Relaxed structures from a DFT study of interstitial H near the interface of amorphous HfO2 on monolayer WSe2

They can include metastable forms and reference structures, such as a clean host or a free molecule. Learned potentials proposed many of the starting structures, and made any amorphous part.

A periodic cell (H9Hf50O104Se32W16, charge -1), relaxed in HSE06+D3(BJ):
211
Lattice="13.1978 0 0 0 11.4296 0 0 0 20.1295" pbc="T T T"
Se 8.649 0.66 1.538
Se 6.968 3.51 1.535
Se 10.313 3.506 1.544
Se 8.635 6.393 1.52
Se 2.012 0.649 1.614
Se 5.305 0.683 1.601
Se 11.949 0.663 1.577
Se 0.382 3.507 1.576
Se 3.646 3.49 1.602
Se 2.014 6.382 1.591
Se 5.28 6.374 1.563
Se 11.949 6.364 1.553
Se 0.389 9.236 1.579
Se 10.303 9.243 1.553
Se 3.639 9.272 1.608
Se 6.992 9.26 1.559
W 5.33 2.592 3.231
W 8.643 2.569 3.179
W 11.928 2.563 3.23
W 0.366 5.416 3.227
W 3.649 5.409 3.225
W 6.989 5.43 3.165
W 10.279 5.424 3.181
W 2.023 8.284 3.249
W 5.319 8.306 3.19
W 8.638 8.284 3.184
W 11.937 8.266 3.207
W 10.287 11.145 3.211
W 7 11.159 3.206
W 2.01 2.552 3.258
W 0.371 11.127 3.258
W 3.669 11.147 3.269
Se 7.02 3.546 4.827
Se 5.334 6.384 4.802
Se 8.627 6.378 4.832
Se 6.99 9.237 4.842
Se 10.281 9.22 4.839
Se 2.013 0.652 4.923
Se 5.366 0.69 4.889
Se 8.643 0.681 4.858
Se 11.912 0.662 4.893
Se 0.357 3.526 4.895
Se 3.661 3.518 4.888
Se 10.263 3.535 4.853
Se 2.004 6.368 4.879
Se 11.904 6.367 4.869
Se 0.362 9.213 4.899
Se 3.692 9.223 4.897
H 5.847 6.628 7.008
O 5.438 3.43 7.266
H 2.67 5.584 7.363
H 9.639 9.711 7.441
H 0.336 0.321 7.566
O 3.455 6.043 7.678
O 0.08 10.829 7.713
O 0.933 2.073 7.774
O 10.965 2.483 7.847
O 6.025 6.314 7.9
H 10.09 10.153 7.858
Hf 5.949 1.731 8.109
O 8.369 7.655 8.11
O 2.791 9.403 8.168
O 4.008 0.964 8.264
O 7.954 1.361 8.462
O 13.096 5.023 8.469
Hf 12.68 3.155 8.626
O 1.056 7.646 8.553
Hf 4.963 4.709 8.724
O 11.938 8.57 8.884
O 10.69 6.328 9.047
O 6.016 11.16 8.955
Hf 2.385 1.881 9.086
O 3.142 3.8 9.146
Hf 3.024 7.543 9.073
Hf 0.622 9.609 9.108
Hf 9.937 8.19 9.242
O 4.98 8.562 9.298
Hf 4.065 10.471 9.277
Hf 9.912 2.038 9.388
Hf 6.913 7.457 9.409
O 8.751 3.749 9.632
Hf 12.724 6.676 9.552
O 5.778 2.889 9.713
O 9.849 11.305 9.778
O 2.091 11.398 9.809
Hf 7.784 11.249 9.91
O 8.145 9.252 9.951
O 0.825 2.913 10.236
O 6.475 5.437 10.184
O 4.082 6.086 10.193
O 11.764 1.341 10.297
O 11.283 3.632 10.335
Hf 9.917 5.184 10.599
O 1.621 6.205 10.632
O 2.255 9.024 10.605
O 8.791 7.021 10.75
O 13.045 10.562 10.916
Hf 7.254 3.368 11.03
Hf 2.339 4.337 11.016
O 8.309 1.478 11.113
O 3.165 2.123 11.117
O 13.125 8.02 11.174
O 10.493 8.986 11.215
Hf 11.153 11.095 11.349
O 11.573 6.061 11.409
O 4.27 10.768 11.351
O 6.387 7.865 11.577
O 7.028 10.532 11.716
Hf 12.622 2.617 11.812
Hf 1.68 10.967 11.828
Hf 5.23 6.108 11.868
O 8.819 4.348 12.125
Hf 1.723 7.713 12.108
Hf 8.448 8.77 12.057
O 6.249 1.952 12.345
Hf 4.361 1.282 12.419
O 0.859 4.184 12.401
O 3.76 4.706 12.366
O 3.816 7.814 12.471
O 6.307 4.479 12.556
Hf 11.693 7.662 12.626
Hf 5.283 9.378 12.594
O 0.738 1.215 12.653
O 11.251 1.214 12.763
O 9.354 10.68 12.887
Hf 7.603 0.55 13.135
O 1.361 9.464 13.164
O 2.92 0.172 13.347
O 11.725 3.696 13.319
O 0.436 7.022 13.545
O 9.755 8.097 13.534
O 5.57 11.31 13.626
O 7.154 8.958 13.706
O 11.943 9.515 13.682
O 8.555 2.263 13.814
Hf 7.856 4.244 13.935
O 3.66 2.487 13.972
Hf 13.163 5.024 14.097
O 7.995 6.244 14.116
O 11.411 6.211 14.143
O 5.251 6.339 14.055
Hf 10.516 2.376 14.263
Hf 1.85 1.542 14.447
Hf 4.315 4.363 14.382
O 2.745 5.593 14.603
O 4.822 9.011 14.627
Hf 10.274 10.003 14.743
O 0.622 3.098 14.828
O 6.252 3.888 15.088
Hf 6.637 7.561 15.075
Hf 0.358 9.397 15.085
O 7.64 11.409 15.132
O 9.597 4.27 15.161
Hf 9.747 6.516 15.175
Hf 3.525 7.299 15.238
O 10.206 0.619 15.307
O 1.208 11.256 15.447
Hf 5.607 10.76 15.564
O 2.121 8.637 15.759
O 10.16 8.371 15.976
O 11.468 2.588 16.113
O 13.123 5.17 16.115
O 11.914 10.297 16.055
O 5.202 7.121 16.409
O 2.254 2.094 16.466
O 4.224 3.97 16.512
O 7.942 6.896 16.452
O 6.651 9.391 16.618
O 6.04 1.171 16.665
O 13.01 7.969 16.718
O 3.999 11.104 16.819
O 8.11 2.875 16.899
Hf 0.21 3.224 16.889
Hf 8.269 0.8 16.957
Hf 11.367 0.576 17.145
Hf 6.173 3.4 17.073
O 10.173 5.856 17.109
O 2.962 6.606 17.069
O 9.556 10.648 17.247
Hf 10.079 3.741 17.271
Hf 1.919 0.174 17.403
O 0.054 1.198 17.598
Hf 12.384 6.172 17.84
Hf 1.693 8.023 17.803
Hf 10.67 8.96 17.852
O 9.949 1.708 18
O 6.433 5.155 18.044
Hf 3.191 3.138 18.061
O 11.891 4.14 18.142
Hf 4.718 6.493 18.222
O 1.4 3.787 18.346
Hf 8.124 6.437 18.321
O 1.362 9.965 18.285
Hf 5.055 0.529 18.429
O 7.262 0.078 18.561
Hf 7.029 9.454 18.57
O 5.196 2.6 18.668
O 8.822 8.385 18.662
O 11.719 10.555 18.721
O 3.086 1.157 18.782
O 0.792 6.641 18.849
O 8.978 4.593 18.937
O 6.431 7.508 18.917
O 11.306 7.463 18.888
O 3.599 8.095 18.938
H 12.666 10.398 18.877
O 3.604 4.984 19.133
H 2.686 5.299 19.216
H 4.098 8.924 19.156
O 5.225 10.112 19.179
H 8.456 4.006 19.491

A periodic cell (H17Hf100O208Se64W32, charge +1), relaxed in HSE06+D3(BJ):
421
Lattice="13.1978 11.4296 0 -13.1978 11.4296 0 0 0 20.1295" pbc="T T T"
Se 8.662 12.125 1.549
Se 6.978 14.977 1.545
Se -4.555 17.853 1.542
Se -2.875 3.539 1.556
Se 0.393 3.541 1.595
Se 3.659 3.523 1.634
Se -4.558 6.428 1.552
Se -1.241 6.402 1.581
Se 2.028 6.409 1.618
Se 5.284 6.398 1.584
Se -9.55 9.309 1.636
Se -6.2 9.299 1.593
Se -2.885 9.28 1.581
Se 0.392 9.267 1.598
Se 3.646 9.3 1.617
Se 6.995 9.288 1.569
Se 10.312 9.277 1.575
Se -11.172 12.112 1.639
Se -7.881 12.149 1.634
Se -4.542 12.121 1.563
Se -1.244 12.123 1.59
Se 2.019 12.115 1.62
Se 5.316 12.149 1.603
Se 11.962 12.127 1.597
Se -6.226 14.968 1.562
Se -2.873 14.967 1.558
Se 0.392 14.975 1.587
Se 3.655 14.957 1.615
Se -1.239 17.836 1.571
Se 2.027 17.85 1.613
Se 5.288 17.842 1.583
Se 0.396 20.701 1.605
W -1.262 2.599 3.247
W 0.372 5.447 3.248
W -6.213 5.458 3.185
W -2.906 5.451 3.199
W -7.871 8.34 3.219
W -4.548 8.33 3.214
W -1.259 8.306 3.239
W 5.326 8.336 3.203
W 8.647 8.326 3.202
W -6.189 11.196 3.238
W -2.9 11.179 3.236
W 7.007 11.194 3.212
W 10.295 11.18 3.228
W -4.542 14.034 3.199
W -1.259 14.026 3.242
W 8.651 14.035 3.191
W 5.339 14.054 3.24
W -6.207 16.89 3.186
W -2.901 16.882 3.196
W 0.374 16.881 3.242
W 3.66 16.872 3.244
W -1.259 19.735 3.236
W 2.014 2.586 3.282
W 3.662 5.443 3.257
W 2.03 8.32 3.261
W -12.817 11.163 3.282
W -9.518 11.183 3.299
W 0.38 11.163 3.268
W 3.678 11.183 3.269
W 2.018 14.017 3.268
W -7.857 14.053 3.265
W 2.031 19.75 3.274
Se -4.563 6.404 4.833
Se 5.352 6.426 4.831
Se -6.16 15.009 4.849
Se 7.026 15.002 4.843
Se -4.556 17.839 4.83
Se 5.341 17.846 4.828
Se 3.666 3.546 4.914
Se -2.928 3.565 4.868
Se 0.361 3.559 4.917
Se -1.286 6.399 4.89
Se 2.003 6.41 4.893
Se -9.498 9.258 4.924
Se -6.201 9.274 4.871
Se -2.91 9.268 4.888
Se 0.375 9.254 4.915
Se 3.701 9.266 4.894
Se 6.993 9.277 4.851
Se 10.283 9.268 4.878
Se -11.176 12.117 4.947
Se -4.54 12.15 4.883
Se -1.269 12.129 4.908
Se 2.027 12.115 4.928
Se 8.648 12.146 4.867
Se 11.919 12.129 4.91
Se -7.819 12.154 4.924
Se 5.376 12.151 4.895
Se -2.917 14.996 4.868
Se 0.368 14.989 4.907
Se 3.67 14.975 4.899
Se -1.282 17.83 4.888
Se 2.012 17.828 4.896
Se 0.369 20.679 4.922
H 3.131 5.555 6.844
H 6.159 6.491 7.008
H -7.355 6.56 7.05
H 2.839 17.132 7.13
H -4.804 7.023 7.309
O -7.734 14.849 7.257
O 5.41 14.863 7.3
H -4.5 18.47 7.322
H -12.773 11.781 7.508
O 3.625 5.938 7.575
H 0.296 11.667 7.566
O 0.061 10.746 7.734
O 0.923 13.515 7.748
O 3.508 17.461 7.737
O 0.18 22.289 7.679
O 0.965 2.06 7.77
O -2.268 2.496 7.791
O -2.212 13.93 7.848
O -7.064 6.246 7.916
O 6.322 6.206 7.915
O -4.885 7.711 7.979
O 8.557 7.699 8.011
O 3.411 9.077 7.96
Hf -7.213 13.138 8.075
Hf 5.946 13.142 8.092
H 5.282 8.551 8.201
O -10.372 9.422 8.187
O 3.983 12.357 8.182
O -9.164 12.398 8.271
O 0.939 7.665 8.397
O 7.949 12.721 8.403
O -5.206 12.756 8.449
O -0.169 4.95 8.455
O -0.033 16.471 8.537
Hf -0.542 3.053 8.61
Hf -0.506 14.612 8.621
O 1.072 19.107 8.556
Hf 5.029 4.682 8.723
O -1.379 8.582 8.839
Hf 4.984 16.113 8.78
Hf 2.848 7.385 8.863
O -1.199 20.102 8.933
O -2.603 6.328 8.952
O -7.164 11.163 8.951
Hf 2.382 13.294 9.023
O 5.552 8.651 9.123
O 5.95 11.248 9.082
Hf -10.776 13.323 9.084
O -2.439 17.836 9.108
Hf 3.036 18.988 9.081
Hf 0.715 21.102 9.088
O 3.202 3.803 9.188
Hf 0.416 9.572 9.223
Hf 4.02 10.475 9.219
Hf -3.283 8.199 9.291
O -8.164 8.59 9.257
Hf -9.106 10.504 9.297
Hf -3.299 13.419 9.349
Hf 9.874 13.422 9.312
O 3.186 15.175 9.283
Hf -0.552 6.612 9.44
Hf -3.091 19.714 9.36
Hf 7.082 7.314 9.524
Hf -6.437 7.468 9.484
O 2.067 11.295 9.604
O 8.733 15.14 9.591
O -4.395 15.161 9.649
Hf -0.399 18.133 9.595
O 9.876 11.209 9.684
O -7.36 14.296 9.687
O 5.783 14.282 9.724
O -3.351 11.181 9.753
O -11.077 11.405 9.823
O -5.132 9.165 9.851
O 8.219 9.175 9.911
Hf -5.392 11.209 9.897
Hf 7.79 11.191 9.882
O -1.39 1.338 10.128
O 4.18 6.256 10.055
O 0.839 2.905 10.227
O 0.822 14.27 10.239
O -6.696 16.804 10.23
O 6.499 16.815 10.238
O 4.223 17.66 10.158
O -1.939 3.611 10.349
O 2.333 8.929 10.281
O -1.846 15.078 10.322
O -1.543 12.749 10.351
O 1.632 6.18 10.5
Hf -3.313 5.142 10.553
O 1.691 17.653 10.622
O 2.293 20.446 10.621
O -4.41 7.004 10.715
Hf -3.212 16.582 10.654
O -4.36 18.42 10.753
O -0.133 10.656 10.924
O -0.119 22.002 10.912
Hf 2.294 4.305 11.014
O -0.056 8.076 10.992
O 8.356 12.848 11.033
Hf 7.263 14.749 11.039
Hf -5.915 14.768 11.038
Hf 2.242 15.787 11.031
O -4.841 12.865 11.097
O 3.048 13.15 11.09
O -10.026 13.534 11.128
O -2.72 8.961 11.177
Hf 11.198 11.142 11.249
O -0.046 19.424 11.229
O -1.623 6.101 11.271
O 4.228 10.655 11.313
O -2.658 20.401 11.279
O -8.891 10.752 11.368
Hf -2.076 11.073 11.419
O 6.383 7.834 11.531
O -1.589 17.469 11.469
O -6.809 7.833 11.569
O -6.112 10.473 11.715
O 7.062 10.473 11.696
Hf 1.769 11.248 11.701
Hf -0.567 2.654 11.792
Hf 5.186 6.089 11.849
Hf -0.635 14.039 11.819
Hf 1.766 7.769 11.913
Hf -11.505 10.983 11.86
Hf 5.24 17.498 11.915
O -4.398 4.359 12.091
Hf -4.725 8.72 12.073
Hf 8.458 8.779 12.115
O -4.372 15.792 12.135
Hf 1.76 19.169 12.164
O 3.713 4.748 12.329
O -6.924 13.336 12.308
O 6.311 13.316 12.31
O 3.738 16.115 12.297
O 0.858 4.199 12.403
O 3.803 7.811 12.381
Hf -8.82 12.702 12.431
Hf 4.428 12.656 12.418
O 0.805 15.606 12.399
O -6.915 15.88 12.547
O 3.85 19.231 12.517
Hf -1.451 7.641 12.566
Hf 5.254 9.342 12.593
Hf -7.882 9.352 12.639
O 11.213 12.704 12.578
O 6.268 15.829 12.603
O 0.729 1.225 12.679
O 0.755 12.705 12.674
Hf -1.479 19.075 12.702
O -1.932 12.639 12.813
O 1.473 9.592 12.914
O -3.818 10.644 12.892
O 9.344 10.618 12.918
Hf 7.652 11.92 13.148
Hf -5.572 11.952 13.132
O 1.395 20.894 13.177
O -1.521 15.137 13.3
O -1.37 3.677 13.368
O 0.517 7.073 13.366
O -10.261 11.606 13.37
O 2.96 11.64 13.351
O -3.381 8.009 13.465
O -1.254 9.576 13.471
O -7.601 11.286 13.626
O 5.571 11.262 13.586
O 0.459 18.411 13.566
O -3.471 19.512 13.59
O -5.989 8.877 13.709
O 7.082 8.909 13.711
O 8.598 13.635 13.748
O -4.668 13.689 13.794
O -1.197 20.848 13.791
O 3.75 13.939 13.908
Hf 7.885 15.616 13.948
Hf -5.385 15.662 13.935
O 5.136 6.32 14.036
O -9.538 13.932 13.957
O -1.647 6.199 14.088
Hf -0.092 16.451 14.107
O 5.343 17.764 14.068
Hf -2.625 2.354 14.215
Hf 0.121 5.057 14.188
O -5.146 6.18 14.204
O -1.822 17.639 14.201
O -5.283 17.654 14.159
Hf -2.712 13.835 14.289
Hf 4.256 4.373 14.411
Hf 1.932 13.084 14.439
Hf 4.418 15.792 14.389
Hf -11.344 12.959 14.48
O 2.589 5.562 14.596
O 4.687 9.003 14.612
O 2.858 17.014 14.601
O -8.307 8.995 14.653
Hf 0.477 9.687 14.708
Hf 10.31 9.918 14.823
Hf -2.879 10.024 14.77
O 0.606 14.541 14.823
O 0.693 3.143 14.884
O -3.585 4.146 15.083
Hf -3.328 6.457 15.135
Hf 6.518 7.542 15.095
O -5.541 11.365 15.116
O 7.61 11.431 15.131
O 10.526 11.955 15.1
O -7 15.293 15.067
O 6.322 15.298 15.139
Hf 3.324 7.295 15.248
Hf -6.424 7.538 15.176
O -3.625 15.692 15.161
Hf -3.526 17.909 15.227
Hf 0.419 20.755 15.165
O -3.02 12.074 15.289
Hf 3.635 18.708 15.268
O 1.345 11.343 15.374
O -11.98 11.24 15.466
Hf -7.573 10.742 15.582
Hf 5.553 10.762 15.561
O 1.707 8.486 15.704
O -1.119 10.404 15.808
O 2.264 20.08 15.765
O -2.917 8.331 15.912
O -1.703 2.553 16.095
O -1.746 14.02 16.127
O -0.085 16.582 16.108
O -2.956 19.679 16.061
O -1.216 21.566 16.197
O -0.064 5.194 16.254
O -7.873 7.067 16.444
O 5.029 7.099 16.38
O 2.283 13.552 16.45
O 2.285 2.067 16.484
O 4.191 4.008 16.518
O 7.848 6.99 16.465
O 4.273 15.389 16.506
O -5.049 6.926 16.565
O -6.527 9.371 16.638
O 6.526 9.379 16.626
O 6.014 12.531 16.707
O -7.139 12.587 16.655
O 0.048 19.262 16.665
O -9.171 11.09 16.837
O 3.953 11.085 16.816
Hf 0.202 3.204 16.942
O -2.763 5.625 16.867
O 9.53 10.582 16.921
Hf -4.883 12.18 16.929
O 8.102 14.236 16.934
O -5.085 14.251 16.874
Hf 0.193 14.653 16.889
O -3.484 10.541 17.041
Hf 11.418 11.951 17.044
Hf 8.202 12.155 17.018
Hf -7.029 14.787 17.042
O 2.779 6.641 17.068
Hf -1.802 11.959 17.094
Hf 6.205 14.867 17.144
O 3.087 18.009 17.092
Hf -3.135 3.629 17.227
O -3.274 17.228 17.189
O -0.625 7.943 17.331
Hf -3.141 15.144 17.336
Hf -11.267 11.572 17.425
Hf 1.923 11.601 17.398
O 0.065 1.148 17.6
O 0.073 12.612 17.557
Hf -0.683 17.642 17.84
Hf 1.83 19.428 17.818
Hf 1.443 7.958 17.886
Hf -2.474 8.828 17.852
O 9.931 12.987 17.904
Hf -2.701 20.389 17.936
O -3.233 13.053 17.989
O -6.809 16.57 17.973
Hf 3.183 3.114 18.076
Hf -0.987 5.986 18.066
Hf 3.197 14.591 18.053
O -1.32 15.612 18.125
O 6.515 16.564 18.107
O -1.345 3.943 18.236
Hf 4.599 6.473 18.204
O 1.337 9.948 18.254
O 1.399 15.234 18.325
Hf -5.144 17.785 18.301
Hf 4.852 17.882 18.272
O 1.443 21.347 18.289
O 1.386 3.715 18.413
Hf -8.138 11.965 18.435
Hf 5.015 11.951 18.45
Hf -4.809 6.58 18.477
O -5.877 11.479 18.524
Hf 6.861 9.368 18.608
Hf -6.215 9.451 18.617
O -1.42 10.459 18.616
O 7.26 11.405 18.608
O 8.711 8.366 18.718
O -4.377 8.628 18.742
H -0.46 10.321 18.739
O -8.003 14.033 18.653
O 5.189 14.013 18.684
O 11.468 10.612 18.775
O -10.096 12.571 18.798
O 3.061 12.598 18.769
O -1.833 18.917 18.802
O -4.136 4.595 18.884
O -2.603 7.021 18.859
O 6.302 7.44 18.92
O 0.883 18.062 18.88
O 0.68 6.55 19.018
O -6.643 7.48 18.991
O 3.438 8.028 18.96
O -4.315 15.931 18.99
O 3.715 19.491 18.973
O 3.544 4.97 19.142
O 3.65 16.404 19.143
H -0.836 21.897 19.108
H -9.043 8.907 19.23
H 3.893 8.861 19.208
O 5.112 10.101 19.199
H 2.749 16.762 19.231
H 2.621 5.254 19.273
O -7.985 10.167 19.26
H 8.442 15.483 19.381
H -4.831 15.352 19.558
